Computed properties of Po3Bi2 (R-3m)

The starting structure is a guess, made by putting other elements into another crystal's structure, with its cell estimated from like compounds, by learned potentials and a fit to DFT's volumes.

VASP relaxed the cell in r2SCAN+D3(BJ), with PBE PAW potentials (Bi_d, Po_d), a 450 eV cutoff, Gaussian smearing of 0.02 eV. That geometry also served for TASK (VASP). A copy was also relaxed with the machine-learned potential PET-MAD-S 1.6+D3(BJ).

Computing times, on virtual CPUs of a shared Intel Xeon server
Method | k-points | One run
r2SCAN+D3(BJ) (VASP) | 7×7×7 | 2.2 min on 4 CPUs
TASK (VASP) | 7×7×7 | 2.1 min on 2 CPUs
r2SCAN+D4 (VASP) | 7×7×7 | 4 min on 1 CPU
PET-MAD-S 1.6+D3(BJ) | n/a | under 1 s on 1 CPU
One run is the wall time to compute the 5-atom cell from scratch, at fixed geometry with those k-points, plus any analysis of its bands, orbitals and charges, which differs between methods.

Spin-orbit coupling is left out of the properties listed below, though the crystal holds Bi. Spin-orbit coupling splits the 6p bands of Po by 2 eV or more, so the gaps, masses and densities of states of a method without it are rough. TASK is a meta-GGA for band gaps, whose exchange depends strongly on the kinetic energy density, with LDA correlation.

The crystal is trigonal (R-3m). Its primitive cell in extended XYZ format, in Å:
5
Lattice="-4.5 0 0 2.25 -3.8971 0 2.25 1.299 10.4673" pbc="T T T"
Bi -2.25 -1.299 2.074
Bi 2.25 -1.299 8.393
Po 0 0 0
Po 0 0 6.608
Po 0 -2.598 3.859

Property | Method and value
Band gap (eV) | r2SCAN+D3(BJ) gives 0.00, TASK gives 0.30
Formation energy (eV/atom) | r2SCAN+D3(BJ) gives −0.161, PET-MAD-S 1.6+D3(BJ) gives −0.105
Volume per atom (Å³) | r2SCAN+D3(BJ) gives 36.71, PET-MAD-S 1.6+D3(BJ) gives 35.86
Bulk modulus (GPa) | PET-MAD-S 1.6+D3(BJ) gives 39
Harmonic-mean electron mass (m_e) | TASK gives 0.060
Harmonic-mean hole mass (m_e) | TASK gives 0.07

It has no band gap in r2SCAN+D3(BJ).

At 0 K, PET-MAD-S 1.6+D3(BJ) finds no imaginary vibration in a supercell of 80 atoms.